Relaxed structures from a DFT study of CH3N adsorbed on Si-terminated Mo5Si3(110)

They can include metastable forms and reference structures, such as a clean host or a free molecule. Learned potentials proposed many of the starting structures, and made any amorphous part.

A slab (CH3Mo30NSi24), relaxed in rev-vdW-DF2 with the first 21 atoms held:
59
Lattice="10.0396 0 0 -0.743 10.012 0 0 0 22.5" pbc="T T F"
Si 9.141 0.834 6
Si 7.344 2.503 6
Si 5.547 4.172 6
Si 3.75 5.84 6
Si 1.953 7.509 6
Si 0.156 9.178 6
Mo 6.842 0.161 7.01
Mo 1.4 1.508 7.01
Mo 3.248 3.498 7.01
Mo 7.846 4.845 7.01
Mo -0.346 6.835 7.01
Mo 4.251 8.183 7.01
Si 4.121 0.834 7.129
Si 0.527 4.172 7.129
Si 6.973 7.509 7.129
Mo 8.93 2.409 8.058
Mo 5.758 2.597 8.058
Mo 5.335 5.746 8.058
Mo 2.164 5.935 8.058
Mo 1.741 9.083 8.058
Mo 8.61 9.272 8.058
Mo 4.995 0.023 9.437
Si 0.786 0.835 9.391
Si 7.469 0.831 9.378
Mo 3.23 1.662 9.443
Si 3.874 4.161 9.391
Si 7.214 4.181 9.378
Mo -0.372 5.007 9.405
Mo 7.845 6.699 9.428
Si 0.27 7.514 9.379
Si 3.629 7.508 9.378
Mo 6.085 8.334 9.431
Mo 1.392 3.369 9.496
Mo 8.938 2.444 10.713
Mo 5.757 2.583 10.717
Mo 5.335 5.75 10.724
Mo 2.13 5.924 10.713
Mo 1.756 9.086 10.716
Mo 8.606 9.272 10.724
Mo 6.814 0.153 11.734
Mo 7.851 4.855 11.739
Mo -0.356 6.83 11.74
Mo 4.257 8.212 11.733
Si 4.096 0.857 11.83
Mo 1.365 1.486 11.804
Mo 3.267 3.535 11.805
Si 6.969 7.512 11.833
Si 0.448 4.246 11.901
Si 9.101 0.83 12.738
Si 7.346 2.503 12.741
Si 3.751 5.88 12.738
Si 1.953 7.507 12.74
Si 5.555 4.171 12.769
Si 0.157 9.17 12.769
N 1.519 3.249 12.988
C 1.454 3.306 14.451
H 0.444 3.029 14.801
H 1.691 4.324 14.807
H 2.18 2.605 14.89

A slab (CH3Mo30NSi24), relaxed in rev-vdW-DF2 with the first 21 atoms held:
59
Lattice="10.0396 0 0 -0.743 10.012 0 0 0 22.5" pbc="T T F"
Si 9.141 0.834 6
Si 7.344 2.503 6
Si 5.547 4.172 6
Si 3.75 5.84 6
Si 1.953 7.509 6
Si 0.156 9.178 6
Mo 6.842 0.161 7.01
Mo 1.4 1.508 7.01
Mo 3.248 3.498 7.01
Mo 7.846 4.845 7.01
Mo -0.346 6.835 7.01
Mo 4.251 8.183 7.01
Si 4.121 0.834 7.129
Si 0.527 4.172 7.129
Si 6.973 7.509 7.129
Mo 8.93 2.409 8.058
Mo 5.758 2.597 8.058
Mo 5.335 5.746 8.058
Mo 2.164 5.935 8.058
Mo 1.741 9.083 8.058
Mo 8.61 9.272 8.058
Mo 5.001 0.018 9.423
Si 0.771 0.828 9.382
Si 7.473 0.842 9.382
Mo 3.244 1.649 9.424
Mo 1.42 3.343 9.391
Si 3.88 4.176 9.382
Si 7.228 4.182 9.395
Si 0.269 7.5 9.394
Si 3.619 7.503 9.382
Mo 6.082 8.336 9.395
Mo -0.357 4.993 9.474
Mo 7.859 6.686 9.465
Mo 5.768 2.606 10.715
Mo 1.734 9.073 10.715
Mo 8.942 2.436 10.764
Mo 5.355 5.759 10.761
Mo 2.137 5.92 10.765
Mo 8.598 9.251 10.761
Mo 6.825 0.193 11.729
Mo 1.418 1.469 11.73
Mo 3.288 3.483 11.73
Si 0.692 4.018 11.749
Si 6.822 7.647 11.747
Mo 4.217 8.197 11.729
Si 4.122 0.834 11.835
Mo 7.846 4.849 11.898
Mo -0.347 6.838 11.894
Si 9.141 0.835 12.782
Si 7.341 2.482 12.785
Si 5.53 4.169 12.786
Si 3.75 5.84 12.782
Si 1.974 7.513 12.786
Si 0.157 9.195 12.788
N 8.804 5.806 13.321
C 8.841 5.789 14.766
H -0.161 5.882 15.126
H 8.392 4.865 15.163
H 8.272 6.652 15.156

A slab (CH3Mo30NSi24), relaxed in rev-vdW-DF2 with the first 21 atoms held:
59
Lattice="10.0396 0 0 -0.743 10.012 0 0 0 22.5" pbc="T T F"
Si 9.141 0.834 6
Si 7.344 2.503 6
Si 5.547 4.172 6
Si 3.75 5.84 6
Si 1.953 7.509 6
Si 0.156 9.178 6
Mo 6.842 0.161 7.01
Mo 1.4 1.508 7.01
Mo 3.248 3.498 7.01
Mo 7.846 4.845 7.01
Mo -0.346 6.835 7.01
Mo 4.251 8.183 7.01
Si 4.121 0.834 7.129
Si 0.527 4.172 7.129
Si 6.973 7.509 7.129
Mo 8.93 2.409 8.058
Mo 5.758 2.597 8.058
Mo 5.335 5.746 8.058
Mo 2.164 5.935 8.058
Mo 1.741 9.083 8.058
Mo 8.61 9.272 8.058
Mo 5.006 0.019 9.42
Si 0.771 0.829 9.386
Si 7.469 0.836 9.386
Mo 3.237 1.648 9.427
Mo 1.402 3.349 9.431
Si 3.872 4.178 9.397
Si 7.215 4.168 9.386
Mo -0.358 4.984 9.431
Mo 7.85 6.687 9.427
Si 0.286 7.508 9.397
Si 3.626 7.509 9.377
Mo 6.094 8.331 9.42
Mo 8.94 2.42 10.738
Mo 5.734 2.588 10.748
Mo 2.149 5.918 10.738
Mo 8.602 9.247 10.748
Mo 5.374 5.764 10.761
Mo 1.756 9.123 10.761
Mo 6.82 0.137 11.744
Mo 1.41 1.527 11.747
Mo 3.205 3.417 11.749
Mo 7.864 4.856 11.747
Mo -0.424 6.787 11.749
Mo 4.324 8.261 11.711
Si 4.123 0.826 11.838
Si 0.523 4.167 11.837
Si 6.965 7.51 11.838
Si 3.729 5.747 12.678
Si 1.861 7.481 12.678
Si 9.138 0.834 12.763
Si 7.344 2.5 12.763
Si 5.532 4.165 12.789
Si 0.15 9.162 12.789
N 3.354 7.216 13.651
C 3.731 7.622 15.009
H 4.811 7.471 15.154
H 3.507 8.689 15.153
H 3.181 7.033 15.76
